Relaxed point defects in PbHfSe3 (Pnma)

Each is one defect in a periodic cell, named by the atoms that it adds and removes. Nearby atoms may have rearranged, and its site needn't be the most stable one. Unless it was free, the lattice is the bulk crystal's, which may come from another functional.

One interstitial H atom (HHf12Pb12Se36, charge +1), loosely relaxed in r2SCAN+rVV10:
61
Lattice="9.4681 0 0 0 11.6496 0 0 0 14.5324" pbc="T T T"
Se 7.896 2.914 0.181
Se 7.883 6.793 0.176
Se 7.894 10.685 0.191
Hf 3.198 6.79 0.747
Hf 3.286 10.588 0.749
Hf 3.289 2.99 0.756
Se 4.882 0.966 1.562
Se 4.913 4.861 1.586
Se 4.914 8.73 1.589
Pb 0.265 4.88 2.42
Pb 0.257 8.715 2.415
Pb 9.329 0.983 2.812
Se 2.078 2.814 3.046
Se 2.066 10.775 3.04
Se 2.246 6.799 3.175
Se 6.944 2.924 4.119
Se 6.907 6.796 4.126
Se 6.938 10.664 4.13
Pb 4.981 0.974 4.808
Pb 4.962 4.87 4.846
Pb 4.957 8.726 4.858
Se 0.139 0.969 5.728
Se 0.153 4.848 5.71
Se 0.151 8.746 5.713
Hf 7.962 6.792 6.524
Hf 7.918 2.935 6.558
Hf 7.915 10.65 6.565
Se 3.136 2.917 7.094
Se 3.134 6.802 7.102
Se 3.138 10.682 7.101
Se 6.343 0.97 7.446
Se 6.349 4.864 7.456
Se 6.349 8.719 7.46
Hf 1.57 0.976 8.016
Hf 1.55 4.859 8.012
Hf 1.547 8.743 8.015
Se 9.341 2.899 8.825
Se 9.337 6.795 8.83
Se 9.342 10.697 8.83
Pb 4.538 2.94 9.707
Pb 4.532 10.647 9.72
Pb 4.47 6.796 9.754
Se 2.596 0.975 10.415
Se 2.538 4.843 10.437
Se 2.532 8.751 10.441
Se 7.262 0.971 11.375
Se 7.261 4.861 11.364
Se 7.282 8.737 11.374
Pb 9.199 2.927 12.045
Pb 9.249 6.791 12.055
Pb 9.21 10.673 12.064
H 2.292 0.977 12.824
Se 4.625 2.918 12.979
Se 4.631 6.8 12.994
Se 4.628 10.671 12.978
Hf 6.309 0.972 13.814
Hf 6.307 4.861 13.79
Hf 6.316 8.727 13.798
Se 1.678 0.967 14.214
Se 1.652 4.868 14.339
Se 1.649 8.712 14.335

One interstitial H atom (HHf12Pb12Se36, charge -1), loosely relaxed in r2SCAN+rVV10:
61
Lattice="9.4681 0 0 0 11.6496 0 0 0 14.5324" pbc="T T T"
Se 8.077 10.69 0.085
Se 7.835 2.876 0.212
Se 7.841 6.849 0.194
H 5.524 10.666 0.407
Hf 3.139 2.926 0.673
Hf 3.131 6.764 0.674
Hf 3.559 10.67 0.752
Se 4.832 4.857 1.538
Se 4.868 1.172 1.66
Se 4.869 8.532 1.663
Pb 0.336 0.932 2.387
Pb 0.123 4.857 2.396
Pb 0.338 8.781 2.374
Se 2.132 2.957 3.114
Se 2.13 6.752 3.114
Se 2.341 10.679 3.116
Se 6.927 2.905 4.123
Se 6.935 6.802 4.116
Se 6.859 10.682 4.11
Pb 4.979 4.86 4.754
Pb 4.933 0.986 4.865
Pb 4.936 8.731 4.854
Se 0.122 0.969 5.676
Se 0.14 4.855 5.705
Se 0.124 8.742 5.674
Hf 7.931 2.918 6.537
Hf 7.932 6.786 6.532
Hf 7.915 10.674 6.504
Se 3.094 10.685 7.048
Se 3.121 2.934 7.102
Se 3.12 6.787 7.103
Se 6.336 4.854 7.426
Se 6.348 0.97 7.453
Se 6.349 8.733 7.45
Hf 1.527 0.993 7.959
Hf 1.521 4.86 8.009
Hf 1.526 8.729 7.958
Se 9.318 2.908 8.831
Se 9.319 6.804 8.828
Se 9.32 10.682 8.79
Pb 4.508 10.677 9.709
Pb 4.483 2.914 9.806
Pb 4.482 6.794 9.816
Se 2.523 0.968 10.381
Se 2.515 4.856 10.443
Se 2.517 8.745 10.381
Se 7.289 4.86 11.409
Se 7.238 0.963 11.462
Se 7.235 8.759 11.463
Pb 9.263 10.681 11.915
Pb 9.192 6.842 12.142
Pb 9.192 2.877 12.17
Se 4.524 10.68 12.744
Se 4.635 2.878 12.991
Se 4.637 6.836 12.999
Hf 6.281 4.861 13.825
Hf 6.214 0.78 13.939
Hf 6.221 8.944 13.956
Se 1.549 4.85 14.301
Se 1.728 8.807 14.347
Se 1.717 0.901 14.354

One interstitial H atom (HHf12Pb12Se36, atomic moments summing to 0.7 μB), loosely relaxed in r2SCAN+rVV10:
61
Lattice="9.4681 0 0 0 11.6496 0 0 0 14.5324" pbc="T T T"
Se 8.099 10.69 0.089
Se 7.814 2.885 0.241
Se 7.824 6.847 0.223
H 5.542 10.692 0.414
Hf 3.152 2.922 0.661
Hf 3.151 6.762 0.664
Hf 3.564 10.669 0.745
Se 4.834 4.858 1.558
Se 4.862 1.173 1.671
Se 4.871 8.537 1.67
Pb 0.336 0.947 2.376
Pb 0.132 4.867 2.407
Pb 0.347 8.784 2.37
Se 2.146 2.958 3.097
Se 2.146 6.753 3.1
Se 2.329 10.682 3.101
Se 6.927 2.908 4.121
Se 6.934 6.798 4.113
Se 6.862 10.681 4.1
Pb 4.99 4.858 4.803
Pb 4.947 0.984 4.894
Pb 4.951 8.727 4.885
Se 0.125 0.967 5.67
Se 0.141 4.852 5.699
Se 0.128 8.74 5.669
Hf 7.934 2.917 6.533
Hf 7.935 6.787 6.529
Hf 7.916 10.674 6.492
Se 3.086 10.684 7.043
Se 3.11 2.934 7.095
Se 3.109 6.784 7.097
Se 6.343 4.854 7.437
Se 6.35 0.968 7.456
Se 6.351 8.734 7.454
Hf 1.519 0.995 7.961
Hf 1.508 4.86 8.014
Hf 1.519 8.726 7.961
Se 9.309 2.906 8.839
Se 9.31 6.806 8.836
Se 9.312 10.682 8.79
Pb 4.489 10.677 9.674
Pb 4.462 2.916 9.762
Pb 4.461 6.791 9.772
Se 2.517 0.968 10.385
Se 2.504 4.854 10.446
Se 2.512 8.742 10.385
Se 7.291 4.858 11.427
Se 7.226 0.954 11.475
Se 7.223 8.762 11.476
Pb 9.269 10.674 11.884
Pb 9.169 2.861 12.186
Pb 9.174 6.838 12.163
Se 4.529 10.679 12.75
Se 4.655 2.869 12.974
Se 4.648 6.847 12.98
Hf 6.25 4.861 13.836
Hf 6.227 0.776 13.96
Hf 6.241 8.944 13.971
Se 1.732 0.904 14.323
Se 1.56 4.85 14.287
Se 1.743 8.803 14.323
